Relaxed structures: Sc3SiN

Films of Sc3SiN with (100) faces were cut to different thicknesses. Each has the bulk's composition, and bare surfaces. Indices refer to the conventional cell of the ordered crystal (P4/mbm). The in-plane lattice was held at the bulk's, and all atoms relaxed.

Sc3SiN (P4/mbm), relaxed in PBEsol:
{"group": "P4/mbm", "cell": {"a": 6.05, "c": 4.337}, "sites": [["N", "2b", 0, 0, 0.5], ["Sc", "2a", 0, 0, 0], ["Sc", "4h", 0.216, 0.716, 0.5], ["Si", "2d", 0, 0.5, 0]]}

The (100) surface of Sc3SiN (P4/mbm), 6.0 Å film, relaxed in r2SCAN:
10
Lattice="6.0851 0 0 0 4.3991 0 0 0 18.639" pbc="T T F"
Sc 4.241 2.2 6.648
Sc 0.077 0 7.713
N 5.954 2.2 7.763
Si 3.197 0 7.999
Sc 1.743 2.2 9.005
Sc 4.785 2.2 9.634
Si 0.155 0 10.64
Sc 3.12 0 10.926
N 2.912 2.2 10.876
Sc 1.199 2.2 11.991

The (100) surface of Sc3SiN (P4/mbm), 6.0 Å film, relaxed in PBEsol:
10
Lattice="6.0499 0 0 0 4.3366 0 0 0 18.639" pbc="T T F"
Sc 4.194 2.168 6.671
Sc 0.084 0 7.703
N 5.916 2.168 7.738
Si 3.21 0 8.053
Sc 1.721 2.168 9.022
Sc 4.746 2.168 9.617
Si 0.185 0 10.586
Sc 3.109 0 10.936
N 2.891 2.168 10.901
Sc 1.169 2.168 11.968

The (100) surface of Sc3SiN (P4/mbm), 9.1 Å film, relaxed in r2SCAN:
15
Lattice="6.0851 0 0 0 4.3991 0 0 0 21.6639" pbc="T T F"
Sc 4.422 2.2 6.646
N 0.015 2.2 7.789
Sc 0.171 0 7.905
Si 3.297 0 7.907
Sc 1.903 2.2 8.929
Sc 4.868 2.2 9.631
Si 0 0 10.832
Sc 3.043 0 10.832
N 3.043 2.2 10.832
Sc 1.217 2.2 12.033
Sc 4.182 2.2 12.735
Si 2.788 0 13.757
Sc 5.914 0 13.759
N 6.07 2.2 13.875
Sc 1.664 2.2 15.018

The (100) surface of Sc3SiN (P4/mbm), 9.1 Å film, relaxed in PBEsol:
15
Lattice="6.0499 0 0 0 4.3366 0 0 0 21.6639" pbc="T T F"
Sc 4.373 2.168 6.671
N 0.008 2.168 7.783
Sc 0.169 0 7.915
Si 3.293 0 7.953
Sc 1.87 2.168 8.965
Sc 4.822 2.168 9.62
Si 0 0 10.832
Sc 3.025 0 10.832
N 3.025 2.168 10.832
Sc 1.228 2.168 12.044
Sc 4.18 2.168 12.699
Si 2.757 0 13.711
Sc 5.881 0 13.749
N 6.042 2.168 13.881
Sc 1.677 2.168 14.993

The (100) surface of Sc3SiN (P4/mbm), 12.1 Å film, relaxed in r2SCAN:
20
Lattice="6.0851 0 0 0 4.3991 0 0 0 24.6889" pbc="T T F"
Sc 4.333 2.2 6.639
N 6.029 2.2 7.775
Sc 0.118 0 7.853
Si 3.226 0 7.924
Sc 1.825 2.2 8.947
Sc 4.788 2.2 9.598
Si 6.063 0 10.795
N 2.985 2.2 10.826
Sc 2.953 0 10.883
Sc 1.149 2.2 12.041
Sc 4.191 2.2 12.648
Sc 5.996 0 13.806
Si 3.02 0 13.894
N 6.027 2.2 13.863
Sc 1.745 2.2 15.09
Sc 4.868 2.2 15.742
Si 0.184 0 16.765
Sc 3.16 0 16.836
N 2.986 2.2 16.914
Sc 1.291 2.2 18.05

The (100) surface of Sc3SiN (P4/mbm), 12.1 Å film, relaxed in PBEsol:
20
Lattice="6.0499 0 0 0 4.3366 0 0 0 24.6889" pbc="T T F"
Sc 4.28 2.168 6.67
N 5.985 2.168 7.772
Sc 0.114 0 7.855
Si 3.222 0 7.985
Sc 1.783 2.168 8.999
Sc 4.741 2.168 9.591
Si 6.048 0 10.788
N 2.978 2.168 10.839
Sc 2.946 0 10.899
Sc 1.178 2.168 12.068
Sc 4.203 2.168 12.62
Sc 5.971 0 13.789
N 6.003 2.168 13.85
Si 3.023 0 13.901
Sc 1.716 2.168 15.098
Sc 4.808 2.168 15.689
Si 0.197 0 16.704
Sc 3.139 0 16.834
N 2.96 2.168 16.917
Sc 1.255 2.168 18.019
